Relaxed crystal structures

Bi9Te (R3m), relaxed in r2SCAN+rVV10:
{"group": "R3m", "cell": {"a": 4.612, "c": 56.631}, "sites": [["Te", "3a", 0, 0, 0], ["Bi", "3a", 0, 0, 0.0915], ["Bi", "3a", 0, 0, 0.1975], ["Bi", "3a", 0, 0, 0.2935], ["Bi", "3a", 0, 0, 0.3968], ["Bi", "3a", 0, 0, 0.4911], ["Bi", "3a", 0, 0, 0.5991], ["Bi", "3a", 0, 0, 0.6937], ["Bi", "3a", 0, 0, 0.7965], ["Bi", "3a", 0, 0, 0.8919]]}

Bi17Te2 (R-3m), relaxed in r2SCAN+rVV10:
{"group": "R-3m", "cell": {"a": 4.471, "c": 115.782}, "sites": [["Bi", "3a", 0, 0, 0], ["Te", "6c", 0, 0, 0.6823], ["Bi", "6c", 0, 0, 0.3692], ["Bi", "6c", 0, 0, 0.0502], ["Bi", "6c", 0, 0, 0.7379], ["Bi", "6c", 0, 0, 0.4189], ["Bi", "6c", 0, 0, 0.1067], ["Bi", "6c", 0, 0, 0.7875], ["Bi", "6c", 0, 0, 0.4753], ["Bi", "6c", 0, 0, 0.1562]]}

Bi9Te (Pmma), relaxed in r2SCAN+rVV10:
{"group": "Pmma", "cell": {"a": 32.318, "b": 4.485, "c": 4.777}, "sites": [["Te", "2e", 0.25, 0, 0.0214], ["Bi", "2f", 0.25, 0.5, 0.5143], ["Bi", "4i", 0.0506, 0, 0.04], ["Bi", "4i", 0.1487, 0, -0.0058], ["Bi", "4j", 0.0494, 0.5, 0.4703], ["Bi", "4j", 0.1506, 0.5, 0.5603]]}

Bi8Te (Pnma), no spin, relaxed in r2SCAN+rVV10:
{"group": "Pnma", "cell": {"a": 60.986, "b": 4.519, "c": 4.576}, "sites": [["Bi", "4c", 0.782, 0.25, 0.0372], ["Bi", "4c", 0.8319, 0.25, 0.0452], ["Bi", "4c", 0.8927, 0.25, 0.1537], ["Bi", "4c", 0.9423, 0.25, 0.17], ["Bi", "4c", 0.0027, 0.25, 0.2716], ["Bi", "4c", 0.0523, 0.25, 0.2869], ["Bi", "4c", 0.1131, 0.25, 0.3889], ["Bi", "4c", 0.1627, 0.25, 0.4174], ["Te", "4c", 0.223, 0.25, 0.495]]}

Bi8Te (Pnma), relaxed in r2SCAN+rVV10:
{"group": "Pnma", "cell": {"a": 60.99, "b": 4.519, "c": 4.578}, "sites": [["Bi", "4c", 0.7821, 0.25, 0.0363], ["Bi", "4c", 0.8319, 0.25, 0.0432], ["Bi", "4c", 0.8927, 0.25, 0.1527], ["Bi", "4c", 0.9424, 0.25, 0.1693], ["Bi", "4c", 0.0027, 0.25, 0.2718], ["Bi", "4c", 0.0523, 0.25, 0.2872], ["Bi", "4c", 0.113, 0.25, 0.3905], ["Bi", "4c", 0.1627, 0.25, 0.4189], ["Te", "4c", 0.2229, 0.25, 0.4955]]}

Bi8Te (Pnma), relaxed in vdW-DF3-opt2:
{"group": "Pnma", "cell": {"a": 61.074, "b": 4.561, "c": 4.545}, "sites": [["Bi", "4c", 0.7809, 0.25, 0.0755], ["Bi", "4c", 0.8311, 0.25, 0.0878], ["Bi", "4c", 0.8922, 0.25, 0.1677], ["Bi", "4c", 0.942, 0.25, 0.1865], ["Bi", "4c", 0.0027, 0.25, 0.2647], ["Bi", "4c", 0.0525, 0.25, 0.2841], ["Bi", "4c", 0.1134, 0.25, 0.3602], ["Bi", "4c", 0.1633, 0.25, 0.3914], ["Te", "4c", 0.2231, 0.25, 0.4285]]}

Bi9Te (C2/m), no spin, relaxed in r2SCAN+rVV10:
{"group": "C2/m", "cell": {"a": 67.493, "b": 4.507, "c": 4.643, "beta": 90.92}, "sites": [["Bi", "4i", 0.0269, 0, 0.9515], ["Bi", "4i", 0.0719, 0, 0.9565], ["Bi", "4i", 0.1262, 0, 0.8582], ["Bi", "4i", 0.1712, 0, 0.8503], ["Te", "4i", 0.2259, 0, 0.7493], ["Bi", "4i", 0.5225, 0, 0.5024], ["Bi", "4i", 0.5763, 0, 0.4056], ["Bi", "4i", 0.6213, 0, 0.4087], ["Bi", "4i", 0.6754, 0, 0.3033], ["Bi", "4i", 0.7205, 0, 0.3095]]}

Bi7Te (Pnnm), no spin, relaxed in r2SCAN+rVV10:
{"group": "Pnnm", "cell": {"a": 54.395, "b": 4.557, "c": 4.517}, "sites": [["Bi", "4g", 0.0278, 0.01, 0], ["Bi", "4g", 0.0963, 0.1123, 0], ["Bi", "4g", 0.152, 0.1431, 0], ["Te", "4g", 0.2197, 0.2132, 0], ["Bi", "4g", 0.2859, 0.189, 0], ["Bi", "4g", 0.3417, 0.1783, 0], ["Bi", "4g", 0.4104, 0.0717, 0], ["Bi", "4g", 0.4659, 0.0513, 0]]}

Bi7Te (Pnnm), relaxed in r2SCAN+rVV10:
{"group": "Pnnm", "cell": {"a": 54.395, "b": 4.557, "c": 4.517}, "sites": [["Bi", "4g", 0.0278, 0.01, 0], ["Bi", "4g", 0.0963, 0.1124, 0], ["Bi", "4g", 0.152, 0.1432, 0], ["Te", "4g", 0.2197, 0.2133, 0], ["Bi", "4g", 0.2859, 0.1891, 0], ["Bi", "4g", 0.3417, 0.1785, 0], ["Bi", "4g", 0.4104, 0.0718, 0], ["Bi", "4g", 0.4659, 0.0513, 0]]}

Bi7Te (P-3m1), relaxed in r2SCAN+rVV10:
{"group": "P-3m1", "cell": {"a": 4.502, "c": 96.593}, "sites": [["Bi", "2d", "1/3", "2/3", 0.0125], ["Bi", "2c", 0, 0, 0.0293], ["Bi", "2d", "1/3", "2/3", 0.9457], ["Bi", "2d", "1/3", "2/3", 0.071], ["Bi", "2c", 0, 0, 0.096], ["Bi", "2d", "1/3", "2/3", 0.8872], ["Bi", "2d", "1/3", "2/3", 0.1379], ["Bi", "2c", 0, 0, 0.1547], ["Bi", "2d", "1/3", "2/3", 0.8199], ["Bi", "2d", "1/3", "2/3", 0.1969], ["Te", "2c", 0, 0, 0.2227], ["Bi", "2d", "1/3", "2/3", 0.76], ["Te", "2d", "1/3", "2/3", 0.2604], ["Bi", "2c", 0, 0, 0.2808], ["Te", "2d", "1/3", "2/3", 0.7019], ["Bi", "2d", "1/3", "2/3", 0.3239], ["Bi", "2c", 0, 0, 0.3407], ["Bi", "2d", "1/3", "2/3", 0.6339], ["Bi", "2d", "1/3", "2/3", 0.3829], ["Bi", "2c", 0, 0, 0.408], ["Bi", "2d", "1/3", "2/3", 0.5752], ["Bi", "2d", "1/3", "2/3", 0.4498], ["Bi", "2c", 0, 0, 0.4666], ["Bi", "2d", "1/3", "2/3", 0.5084]]}

Bi7Te (R-3m), relaxed in r2SCAN+rVV10:
{"group": "R-3m", "cell": {"a": 4.465, "c": 195.048}, "sites": [["Bi", "6c", 0, 0, 0.6729], ["Bi", "6c", 0, 0, 0.0147], ["Bi", "6c", 0, 0, 0.3606], ["Bi", "6c", 0, 0, 0.7024], ["Bi", "6c", 0, 0, 0.0482], ["Bi", "6c", 0, 0, 0.3901], ["Te", "6c", 0, 0, 0.7355], ["Bi", "6c", 0, 0, 0.0781], ["Te", "6c", 0, 0, 0.4207], ["Bi", "6c", 0, 0, 0.7661], ["Bi", "6c", 0, 0, 0.1079], ["Bi", "6c", 0, 0, 0.4538], ["Bi", "6c", 0, 0, 0.7956], ["Bi", "6c", 0, 0, 0.1415], ["Bi", "6c", 0, 0, 0.4833], ["Bi", "6c", 0, 0, 0.8291]]}
